Relaxed structures from a DFT study of Mg on Si's site in Si (Fd-3m)

They can include metastable forms and reference structures, such as a clean host or a free molecule. Learned potentials proposed many of the starting structures, and made any amorphous part.

A periodic cell (MgSi255, charge +1, net moment 3 μB), relaxed in r2SCAN:
256
Lattice="-10.8885 10.8885 10.8885 10.8885 -10.8885 10.8885 10.8885 10.8885 -10.8885" pbc="T T T"
Si 10.875 8.166 -8.165
Si 9.517 6.805 -6.805
Si 10.875 5.445 -5.444
Si 8.16 8.167 -5.443
Si 9.521 4.08 -4.079
Si 14.959 4.052 -4.052
Si 6.802 6.805 -4.082
Si 12.218 6.794 -4.052
Si 9.522 9.527 -4.084
Si 6.804 12.249 -4.086
Si 5.445 2.731 -2.731
Si 10.887 2.722 -2.721
Si 16.336 2.697 -2.696
Si 2.722 5.445 -2.722
Si 8.161 5.444 -2.72
Si 13.61 5.445 -2.709
Si 5.442 8.165 -2.722
Si 10.862 8.171 -2.696
Si 8.162 10.89 -2.72
Si 5.443 13.609 -2.725
Si 4.077 1.377 -1.377
Si 9.525 1.36 -1.359
Si 1.36 4.086 -1.361
Si 6.801 4.084 -1.36
Si 12.245 4.08 -1.355
Si 4.082 6.805 -1.361
Si 1.363 9.527 -1.36
Si 6.804 9.525 -1.361
Si 4.087 12.234 -1.377
Si 14.965 1.345 -1.345
Si 9.51 6.8 -1.345
Si -0.001 0 0
Si 5.448 0.025 -0.025
Si 10.89 0.001 -0.001
Si 16.333 -0.009 0.01
Si 2.721 2.726 -0.001
Si 8.166 2.725 -0.001
Si 13.609 2.721 0.004
Si 0.008 5.443 0.009
Si 5.442 5.446 0.001
Si 10.886 5.444 0.004
Si 2.722 8.165 0.001
Si 8.156 8.168 0.009
Si 5.443 10.885 -0.001
Si 2.716 13.585 -0.025
Si 4.07 -1.33 1.33
Si 4.094 14.941 1.33
Si 1.329 17.705 1.331
Si 9.53 -1.362 1.362
Si 14.969 -1.366 1.366
Si 20.409 -1.358 1.358
Si 1.356 1.367 1.358
Si 6.803 1.365 1.362
Si 12.249 1.36 1.364
Si 17.69 1.362 1.362
Si -1.363 4.086 1.362
Si 4.081 4.086 1.36
Si 9.525 4.084 1.364
Si 14.97 4.082 1.364
Si 1.365 6.807 1.366
Si 6.799 6.803 1.366
Si 12.247 6.805 1.364
Si -1.362 9.527 1.364
Si 4.083 9.525 1.361
Si 9.527 9.525 1.362
Si 1.361 12.246 1.362
Si 6.807 12.244 1.358
Si 5.583 -2.582 2.583
Si 2.582 16.194 2.583
Si 10.893 -2.721 2.721
Si 16.332 -2.724 2.724
Si 2.722 0.013 2.723
Si 8.191 0.025 2.718
Si 13.611 0 2.724
Si 19.05 0.002 2.723
Si -0.003 2.726 2.723
Si 5.444 2.728 2.721
Si 10.896 2.731 2.721
Si 16.33 2.722 2.724
Si -2.723 5.445 2.724
Si 2.723 5.444 2.724
Si 8.165 5.446 2.724
Si 13.611 5.446 2.722
Si -0.001 8.165 2.724
Si 5.441 8.167 2.724
Si 10.887 8.165 2.724
Si 2.72 10.883 2.721
Si 8.167 10.885 2.723
Si -0.027 13.585 2.718
Si 5.442 13.598 2.723
Mg 4.083 -4.083 4.083
Si 9.536 -4.083 4.084
Si 14.97 -4.083 4.084
Si 12.251 -1.36 4.084
Si 17.69 -1.36 4.083
Si 1.329 -1.33 4.072
Si 6.835 -1.33 4.095
Si -1.378 1.377 4.078
Si 4.082 1.371 4.084
Si 9.542 1.377 4.089
Si 14.971 1.361 4.084
Si 1.359 4.086 4.083
Si 6.805 4.086 4.084
Si 12.253 4.088 4.086
Si -1.362 6.805 4.084
Si 4.082 6.805 4.084
Si 9.526 6.805 4.084
Si 1.359 9.525 4.084
Si 6.805 9.525 4.083
Si -1.378 12.234 4.089
Si 4.082 12.24 4.084
Si 1.329 14.941 4.095
Si 10.893 -5.445 5.446
Si 16.332 -5.442 5.443
Si 8.178 -2.723 5.444
Si 13.609 -2.724 5.443
Si -0.026 0.025 5.449
Si 5.442 0.013 5.444
Si 10.891 0.002 5.445
Si 16.33 0 5.444
Si -2.732 2.731 5.446
Si 2.72 2.728 5.446
Si 8.167 2.726 5.445
Si 13.61 2.722 5.443
Si -0.001 5.446 5.444
Si 5.441 5.444 5.443
Si 10.887 5.445 5.443
Si -2.723 8.165 5.443
Si 2.723 8.167 5.443
Si 8.165 8.165 5.444
Si -0.003 10.885 5.445
Si 5.444 10.883 5.446
Si -2.727 13.609 5.445
Si 2.721 13.598 5.444
Si 5.582 -5.584 5.584
Si 2.582 -2.584 5.583
Si 9.53 -6.804 6.805
Si 14.968 -6.801 6.801
Si 6.835 -4.072 6.837
Si 12.251 -4.082 6.807
Si 9.532 -1.358 6.809
Si 14.972 -1.366 6.801
Si 4.093 -1.33 6.836
Si 1.361 1.365 6.805
Si 6.807 1.367 6.809
Si 12.251 1.362 6.805
Si -1.361 4.084 6.803
Si 4.083 4.086 6.807
Si 9.527 4.086 6.805
Si 14.971 4.082 6.803
Si -4.083 6.805 6.803
Si 1.365 6.803 6.801
Si 6.799 6.807 6.801
Si 12.247 6.806 6.803
Si -1.363 9.525 6.805
Si 4.081 9.525 6.807
Si 9.526 9.527 6.803
Si -4.087 12.249 6.805
Si 1.356 12.244 6.809
Si 6.803 12.246 6.805
Si 10.89 -8.168 8.168
Si 8.19 -5.449 8.192
Si 5.442 -2.723 8.179
Si 10.891 -2.722 8.168
Si 2.716 0.025 8.192
Si 8.165 0 8.167
Si 13.608 -0.009 8.158
Si -0.003 2.725 8.168
Si 5.443 2.726 8.168
Si 10.886 2.721 8.164
Si -2.722 5.444 8.163
Si 2.722 5.446 8.167
Si 8.156 5.443 8.158
Si 13.608 5.443 8.161
Si -5.444 8.167 8.161
Si 0.008 8.168 8.158
Si 5.442 8.165 8.167
Si 10.886 8.166 8.163
Si -2.722 10.89 8.164
Si 2.721 10.885 8.168
Si 8.167 10.885 8.168
Si 9.525 -9.526 9.526
Si 6.803 -6.804 9.532
Si 4.082 -4.083 9.537
Si 9.542 -4.078 9.544
Si 1.361 -1.362 9.532
Si 6.807 -1.358 9.533
Si -1.361 1.36 9.526
Si 4.087 1.377 9.544
Si 9.528 1.363 9.529
Si -4.081 4.08 9.522
Si 1.363 4.084 9.527
Si 6.804 4.086 9.529
Si 12.249 4.084 9.524
Si -6.806 6.805 9.518
Si -1.346 6.8 9.512
Si 4.082 6.805 9.528
Si 9.51 6.811 9.512
Si -4.085 9.527 9.524
Si 1.36 9.525 9.529
Si 6.801 9.527 9.527
Si 8.166 -8.168 10.892
Si 5.444 -5.445 10.895
Si 2.72 -2.721 10.894
Si 8.167 -2.722 10.893
Si -0.003 0.001 10.892
Si 5.443 0.002 10.893
Si 10.886 -0.003 10.888
Si -2.723 2.722 10.889
Si 2.719 2.731 10.898
Si 8.162 2.721 10.888
Si -5.446 5.445 10.876
Si 0.003 5.444 10.887
Si 5.442 5.445 10.889
Si 10.862 5.44 10.864
Si -8.167 8.166 10.876
Si -2.698 8.171 10.863
Si 2.722 8.165 10.889
Si 8.161 8.166 10.887
Si -1.357 4.08 12.246
Si -4.053 6.794 12.219
Si 1.362 6.805 12.249
Si 6.802 6.806 12.249
Si 6.805 -4.082 12.252
Si 4.082 -1.36 12.252
Si 1.363 1.36 12.25
Si 6.804 1.362 12.253
Si 4.084 4.088 12.255
Si 9.522 4.084 12.251
Si 5.441 -2.724 13.611
Si 2.722 0 13.612
Si 8.156 -0.009 13.609
Si 0.002 2.721 13.611
Si 5.442 2.722 13.612
Si -2.711 5.445 13.612
Si 2.721 5.446 13.613
Si 8.16 5.443 13.61
Si 6.799 -6.801 14.97
Si 4.082 -4.083 14.972
Si 1.365 -1.366 14.97
Si 6.799 -1.366 14.974
Si -1.346 1.345 14.967
Si 4.082 1.361 14.972
Si -4.053 4.052 14.96
Si 1.362 4.082 14.971
Si 6.802 4.082 14.973
Si 5.441 -5.443 16.333
Si 2.723 -2.724 16.333
Si 0.008 -0.009 16.335
Si 5.442 0 16.332
Si -2.698 2.697 16.338
Si 2.722 2.722 16.332
Si 4.081 -1.36 17.692
Si 1.36 1.362 17.691
Si 2.721 0.002 19.051
Si 1.357 -1.358 20.411

A periodic cell (MgSi255, charge -1, net moment 1 μB), relaxed in r2SCAN:
256
Lattice="-10.8885 10.8885 10.8885 10.8885 -10.8885 10.8885 10.8885 10.8885 -10.8885" pbc="T T T"
Si 9.528 9.529 -9.529
Si 10.899 8.178 -8.168
Si 8.166 10.888 -8.167
Si 9.544 6.824 -6.806
Si 6.804 14.97 -6.804
Si 5.446 5.444 -5.441
Si 10.89 5.446 -5.445
Si 8.167 8.168 -5.445
Si 8.164 13.61 -5.446
Si 5.441 16.332 -5.443
Si 4.076 4.098 -4.068
Si 9.53 4.084 -4.082
Si 6.804 6.807 -4.082
Si 12.248 6.806 -4.084
Si 9.522 9.529 -4.085
Si 6.786 12.249 -4.101
Si 4.081 14.97 -4.078
Si 5.446 2.725 -2.722
Si 10.89 2.721 -2.72
Si 8.167 5.446 -2.72
Si 13.607 5.431 -2.735
Si 2.725 5.457 -2.709
Si 5.443 8.168 -2.72
Si 10.887 8.168 -2.723
Si 2.722 10.888 -2.722
Si 8.138 10.891 -2.748
Si 5.442 13.609 -2.723
Si 2.719 16.306 -2.695
Si 14.972 1.361 -1.361
Si 6.804 4.084 -1.359
Si 12.248 4.082 -1.36
Si 4.082 6.814 -1.352
Si 9.526 6.808 -1.358
Si 14.964 6.789 -1.377
Si 1.36 9.526 -1.361
Si 6.805 9.527 -1.362
Si 4.083 12.247 -1.359
Si 9.49 12.244 -1.396
Si 9.544 1.36 -1.342
Si 1.361 14.954 -1.342
Si 5.442 0.001 -0.003
Si 10.899 -0.002 0.012
Si 16.326 -0.001 0.007
Si 2.721 2.722 -0.004
Si 8.167 2.721 0.002
Si 13.611 2.722 0
Si 0 5.442 -0.002
Si 5.443 5.447 0.002
Si 10.886 5.443 0.002
Si 13.583 8.144 -0.022
Si 2.722 8.173 0.007
Si 8.17 8.172 0.006
Si -0.001 10.887 0
Si 5.447 10.889 0.002
Si 10.847 10.915 -0.036
Si 2.723 13.599 0.012
Si 0.001 16.332 0.002
Si 4.079 -1.358 1.359
Si 9.528 -1.363 1.363
Si 14.968 -1.363 1.365
Si 1.361 1.36 1.358
Si 6.803 1.359 1.361
Si 12.254 1.362 1.367
Si 17.694 1.361 1.36
Si -1.354 4.076 1.359
Si 4.081 4.082 1.359
Si 9.522 4.081 1.363
Si 14.969 4.083 1.363
Si 1.36 6.805 1.36
Si 6.805 6.804 1.361
Si 12.233 6.803 1.376
Si -1.362 9.529 1.363
Si 4.085 9.531 1.365
Si 9.537 9.529 1.363
Si 1.36 12.245 1.367
Si 6.809 12.25 1.362
Si -1.36 14.976 1.363
Si 4.085 14.97 1.363
Si 1.363 17.696 1.361
Si 5.437 -2.716 2.722
Si 16.331 -2.725 2.723
Si 2.72 0.001 2.721
Si 8.166 -0.001 2.722
Si 13.609 -0.001 2.724
Si 0.004 2.718 2.723
Si 5.432 2.711 2.721
Si 10.888 2.723 2.723
Si 16.332 2.722 2.721
Si -2.709 5.431 2.726
Si 2.722 5.444 2.721
Si 8.138 5.418 2.725
Si 13.608 5.444 2.725
Si 10.847 8.13 2.749
Si -0.001 8.166 2.721
Si 5.447 8.168 2.723
Si -2.722 10.891 2.725
Si 2.723 10.89 2.724
Si 8.172 10.888 2.722
Si -0.002 13.611 2.723
Si 5.448 13.611 2.723
Si 2.722 16.333 2.722
Si -2.697 16.36 2.725
Si 4.084 -4.084 4.084
Si 1.365 -1.356 4.084
Si 6.805 -1.362 4.084
Si 12.25 -1.365 4.083
Si 17.691 -1.362 4.081
Si -1.362 1.36 4.083
Si 4.077 1.356 4.084
Si 9.527 1.36 4.083
Si 14.965 1.362 4.079
Si 1.361 4.083 4.083
Si 6.786 4.065 4.083
Si 12.245 4.084 4.087
Si -1.36 6.806 4.085
Si 4.083 6.807 4.081
Si 9.49 6.77 4.078
Si 14.956 6.803 4.099
Si -4.082 9.542 4.099
Si 1.36 9.533 4.079
Si 6.809 9.528 4.084
Si 4.086 12.249 4.083
Si -1.363 12.253 4.087
Si -4.048 15.009 4.078
Si 1.361 14.972 4.083
Si 12.179 9.403 4.153
Si 2.723 -2.722 5.445
Si 8.168 -2.725 5.443
Si 13.61 -2.726 5.445
Si -0.001 0.001 5.445
Si 5.444 -0.001 5.445
Si 10.892 0 5.44
Si 16.321 -0.002 5.433
Si 2.721 2.722 5.445
Si 8.164 2.72 5.444
Si 13.609 2.723 5.445
Si 0 5.446 5.443
Si 5.442 5.443 5.443
Si 10.883 5.444 5.449
Si -2.722 8.168 5.446
Si 2.723 8.178 5.433
Si 8.166 8.163 5.447
Si -0.002 10.889 5.445
Si 5.448 10.889 5.445
Si 10.884 10.855 5.449
Si -2.723 13.615 5.449
Si 2.721 13.606 5.44
Si 13.583 8.13 5.486
Si -5.409 10.915 5.486
Si 6.804 -4.083 6.807
Si 12.248 -4.09 6.804
Si 4.081 -1.359 6.806
Si 9.534 -1.363 6.798
Si 14.969 -1.363 6.804
Si 1.357 1.365 6.807
Si 6.804 1.362 6.804
Si 12.25 1.36 6.806
Si -1.363 4.085 6.803
Si 4.081 4.088 6.804
Si 9.525 4.08 6.807
Si -4.086 6.808 6.806
Si 1.361 6.824 6.788
Si 6.803 6.806 6.806
Si 12.254 6.77 6.843
Si -1.36 9.529 6.81
Si 4.085 9.529 6.804
Si 9.512 9.534 6.82
Si -4.048 12.244 6.843
Si 1.361 12.249 6.806
Si 6.811 12.25 6.804
Si 4.085 14.964 6.798
Si 2.719 5.471 8.14
Si 8.168 -5.447 8.164
Si 5.44 -2.719 8.17
Si 10.889 -2.725 8.164
Si 2.719 0.002 8.166
Si 8.179 0.003 8.153
Si -0.005 2.727 8.167
Si 5.442 2.723 8.166
Si 10.888 2.72 8.169
Si -2.724 5.446 8.166
Si 8.164 5.443 8.168
Si -5.45 8.172 8.162
Si 0.001 8.168 8.166
Si 5.442 8.166 8.169
Si 10.885 8.163 8.167
Si -2.697 10.891 8.194
Si 2.722 10.888 8.167
Si 8.153 10.885 8.18
Si 5.446 13.609 8.164
Si 6.804 -6.803 9.528
Si 12.248 -6.807 9.521
Si 9.525 -4.083 9.528
Si 6.821 -1.354 9.512
Si 1.345 -1.346 9.526
Si 4.068 1.377 9.526
Si 9.528 1.362 9.529
Si -4.086 4.084 9.528
Si 1.366 4.12 9.492
Si 6.802 4.084 9.53
Si -6.806 6.804 9.528
Si -1.362 6.807 9.528
Si 4.083 6.805 9.527
Si 9.526 6.806 9.53
Si -4.083 9.527 9.528
Si 1.363 9.527 9.529
Si 6.796 9.528 9.537
Si -6.806 12.25 9.523
Si 8.168 -8.168 10.886
Si 5.44 -5.441 10.892
Si 8.163 -2.719 10.892
Si 5.466 0.026 10.867
Si -2.723 2.725 10.886
Si 8.167 2.723 10.891
Si 2.695 2.763 10.853
Si -5.446 5.446 10.889
Si -0.003 5.444 10.886
Si 5.438 5.44 10.894
Si -8.168 8.168 10.886
Si -2.725 8.168 10.889
Si 2.721 8.163 10.89
Si 8.163 8.166 10.89
Si 4.234 -1.513 12.099
Si 1.291 1.431 12.126
Si 6.806 6.805 12.25
Si 6.821 -4.1 12.257
Si 6.807 1.377 12.265
Si -1.376 4.098 12.256
Si 4.081 4.073 12.252
Si -4.093 6.814 12.251
Si 1.36 6.801 12.25
Si 5.466 -2.745 13.638
Mg 2.713 0.008 13.619
Si -0.005 2.726 13.577
Si 5.48 2.763 13.638
Si 2.722 5.438 13.61
Si -2.736 5.457 13.607
Si -0.001 8.162 13.611
Si -1.338 1.351 14.962
Si 4.207 1.431 15.042
Si -4.077 4.081 14.973
Si 1.371 4.059 14.962
Si -1.36 6.799 14.973
Si 4.082 6.801 14.972
Si -2.709 2.712 16.323
Si 2.755 2.726 16.337
Si -5.442 5.442 16.332
Si 0.01 5.43 16.323
Si 4.081 -1.359 17.684
Si 1.37 1.351 17.67
Si -1.356 4.078 17.689
Si 2.722 -0.001 19.049
Si 0.01 2.712 19.041
Si 1.36 -1.361 20.412
Si -1.36 1.362 20.41
Si -0.001 0 21.773

A periodic cell (MgSi255, charge -2), relaxed in r2SCAN:
256
Lattice="-10.8885 10.8885 10.8885 10.8885 -10.8885 10.8885 10.8885 10.8885 -10.8885" pbc="T T T"
Si 9.544 9.531 -9.523
Si 8.175 10.888 -8.166
Si 10.865 8.144 -8.136
Si 6.811 9.527 -6.805
Si 12.164 9.443 -6.72
Si 5.441 5.441 -5.442
Si 10.885 5.448 -5.441
Si 13.58 8.144 -5.421
Si 8.169 8.164 -5.441
Si 5.447 10.887 -5.444
Si 10.865 10.859 -5.421
Si 5.444 16.33 -5.446
Si 4.082 4.083 -4.08
Si 9.526 4.083 -4.083
Si 14.971 4.086 -4.082
Si 6.804 6.806 -4.083
Si 12.26 6.779 -4.056
Si 4.083 9.528 -4.083
Si 9.5 9.539 -4.056
Si 6.807 12.25 -4.082
Si 5.435 2.714 -2.713
Si 10.886 2.72 -2.718
Si 16.329 2.724 -2.725
Si 8.162 5.441 -2.718
Si 13.605 5.422 -2.699
Si 5.441 8.165 -2.718
Si 10.885 8.164 -2.725
Si 2.721 10.888 -2.721
Si 8.142 10.884 -2.699
Si 5.444 13.608 -2.725
Si 9.523 1.361 -1.361
Si 14.972 1.36 -1.36
Si 6.8 4.079 -1.357
Si 4.082 6.802 -1.361
Si 9.526 6.806 -1.36
Si 1.361 9.526 -1.359
Si 4.081 12.251 -1.36
Si 1.36 14.975 -1.361
Si 4.07 17.667 -1.387
Si 4.078 1.357 -1.343
Si 12.249 4.068 -1.345
Si 6.788 9.528 -1.345
Si 10.883 -0.001 0.001
Si 16.335 0.001 0.001
Si 2.691 2.745 -0.022
Si 8.156 2.714 0.009
Si 13.609 2.712 0.011
Si 5.435 5.435 0.009
Si 10.886 5.441 0.003
Si 2.72 8.162 0.001
Si 8.162 8.165 0.003
Si 0.009 10.888 0.011
Si 5.433 10.889 0.011
Si 2.722 13.615 0.001
Si 0.007 16.342 0.008
Si 1.275 1.445 1.277
Si 9.52 -1.361 1.362
Si 14.973 -1.356 1.366
Si 6.786 1.357 1.365
Si 12.246 1.356 1.366
Si 17.699 1.361 1.362
Si 4.078 4.065 1.365
Si 9.523 4.084 1.361
Si 14.972 4.082 1.363
Si 1.36 6.799 1.362
Si 6.804 6.802 1.362
Si 12.249 6.806 1.36
Si -1.361 9.526 1.363
Si 4.077 9.525 1.366
Si 9.527 9.528 1.36
Si 1.365 12.252 1.366
Si 6.803 12.251 1.363
Si -1.363 14.975 1.362
Si 4.082 14.978 1.362
Si 1.364 17.712 1.366
Si 10.883 -2.721 2.722
Si 16.335 -2.721 2.724
Mg 2.722 0 2.723
Si 8.155 0 2.723
Si 13.609 0 2.723
Si -0.024 2.745 2.693
Si 10.883 2.721 2.724
Si 16.335 2.721 2.722
Si 2.721 5.435 2.723
Si 13.609 5.444 2.723
Si 8.188 5.467 2.727
Si -0.001 8.162 2.722
Si 5.442 8.162 2.724
Si 10.898 8.177 2.722
Si -2.723 10.888 2.723
Si 2.721 10.889 2.723
Si 8.165 10.889 2.723
Si 0 13.615 2.724
Si 5.442 13.615 2.722
Si 2.721 16.342 2.723
Si 5.466 2.745 2.752
Si 4.078 -4.065 4.08
Si 9.523 -4.084 4.084
Si 14.972 -4.082 4.083
Si 6.786 -1.357 4.08
Si 12.245 -1.356 4.079
Si -1.344 1.357 4.08
Si 9.52 1.361 4.084
Si 14.973 1.356 4.079
Si -4.081 4.083 4.084
Si 1.364 4.065 4.08
Si 6.83 4.11 4.072
Si 12.247 4.082 4.083
Si -1.363 6.802 4.084
Si 4.082 6.799 4.084
Si 9.542 6.821 4.083
Si -4.085 9.528 4.085
Si 1.365 9.525 4.079
Si 6.803 9.526 4.083
Si -1.361 12.251 4.083
Si 4.077 12.252 4.079
Si 1.36 14.978 4.084
Si -1.389 17.667 4.072
Si 4.167 1.446 4.169
Si 5.435 -5.435 5.437
Si 10.886 -5.441 5.443
Si 8.156 -2.714 5.437
Si 13.609 -2.712 5.434
Si 10.883 0.001 5.444
Si -2.715 2.714 5.437
Si 8.161 2.725 5.447
Si 13.609 2.712 5.434
Si 0.007 5.435 5.437
Si 5.446 5.441 5.447
Si 10.889 5.447 5.446
Si -2.72 8.165 5.443
Si 2.722 8.162 5.444
Si 8.168 8.169 5.446
Si -5.446 10.887 5.449
Si 0.009 10.889 5.434
Si 5.433 10.889 5.434
Si -2.727 13.608 5.446
Si 2.72 13.615 5.444
Si 8.162 13.612 5.443
Si 5.466 0.03 5.467
Si 2.75 2.745 5.468
Si 9.526 -6.806 6.806
Si 6.8 -4.079 6.802
Si 12.249 -4.068 6.79
Si 4.078 -1.357 6.788
Si 9.523 -1.361 6.806
Si 6.83 1.35 6.832
Si 1.364 1.357 6.788
Si 12.247 1.36 6.805
Si -1.359 4.08 6.802
Si 4.07 4.11 6.832
Si 9.526 4.083 6.806
Si 14.97 4.067 6.79
Si -4.085 6.806 6.806
Si 1.36 6.802 6.806
Si 6.804 6.806 6.806
Si 12.248 6.805 6.809
Si -6.806 9.527 6.812
Si -1.346 9.528 6.79
Si 4.081 9.526 6.805
Si 9.526 9.527 6.809
Si -4.084 12.25 6.809
Si 6.788 12.249 6.79
Si 1.361 12.251 6.805
Si 13.605 -5.422 8.144
Si 13.614 5.421 8.144
Si -2.701 10.884 8.144
Si 8.143 10.893 8.144
Si 10.885 -8.164 8.171
Si 8.162 -5.441 8.164
Si 5.435 -2.714 8.158
Si 10.886 -2.72 8.164
Si 2.721 0 8.157
Si 8.188 0.004 8.189
Si 0.007 2.714 8.158
Si 5.446 2.725 8.163
Si 10.889 2.723 8.17
Si -2.72 5.441 8.164
Si 8.168 5.447 8.17
Si 2.725 5.467 8.19
Si -5.443 8.164 8.17
Si 0.001 8.165 8.164
Si 5.444 8.169 8.17
Si 10.895 8.174 8.176
Si -8.168 10.888 8.176
Si 2.721 10.889 8.167
Si 6.804 -6.806 9.528
Si 12.26 -6.779 9.502
Si 4.082 -4.083 9.525
Si 9.527 -4.083 9.528
Si 1.36 -1.361 9.521
Si 6.804 -1.361 9.525
Si -1.363 1.361 9.525
Si 4.082 1.361 9.521
Si 9.542 1.36 9.544
Si -4.085 4.083 9.528
Si 1.36 4.084 9.525
Si 6.804 4.083 9.528
Si -1.362 6.806 9.528
Si 4.081 6.821 9.544
Si 9.53 6.809 9.532
Si -9.525 9.531 9.546
Si -4.058 9.539 9.501
Si 1.358 9.529 9.529
Si 6.807 9.527 9.528
Si 9.5 12.238 9.502
Si 10.865 -10.859 10.866
Si 8.169 -8.164 10.886
Si 5.441 -5.441 10.888
Si 10.885 -5.448 10.887
Si 2.72 -2.721 10.885
Si 8.162 -2.72 10.888
Si -0.001 -0.001 10.885
Si 5.442 0.001 10.885
Si -2.72 2.72 10.888
Si 2.722 2.721 10.885
Si 8.168 2.724 10.891
Si -5.443 5.448 10.886
Si 0.001 5.441 10.888
Si 5.444 5.447 10.891
Si -8.138 8.144 10.866
Si -2.727 8.164 10.886
Si 2.721 8.177 10.9
Si 8.174 8.174 10.897
Si -5.423 10.859 10.866
Si 4.077 -1.356 12.247
Si 1.365 1.356 12.247
Si 6.803 1.36 12.249
Si 4.081 4.082 12.249
Si -6.722 9.443 12.165
Si 9.5 -6.779 12.262
Si 6.788 -4.067 12.251
Si -1.346 4.067 12.251
Si -4.058 6.779 12.262
Si 1.358 6.806 12.251
Si 6.807 6.805 12.25
Si 8.143 -5.422 13.607
Si 5.433 -2.712 13.611
Si 2.721 0 13.611
Si 0.009 2.712 13.611
Si 5.433 2.712 13.611
Si -2.701 5.422 13.607
Si 2.721 5.444 13.611
Si 8.142 5.422 13.616
Si -5.423 8.144 13.581
Si 4.081 -4.082 14.974
Si 1.365 -1.356 14.975
Si -1.361 1.36 14.974
Si 4.077 1.356 14.975
Si -4.084 4.086 14.972
Si 1.361 4.082 14.974
Si 6.788 4.067 14.971
Si 2.722 -2.721 16.337
Si 0 0.001 16.337
Si 2.72 2.721 16.337
Si 1.36 1.361 17.701
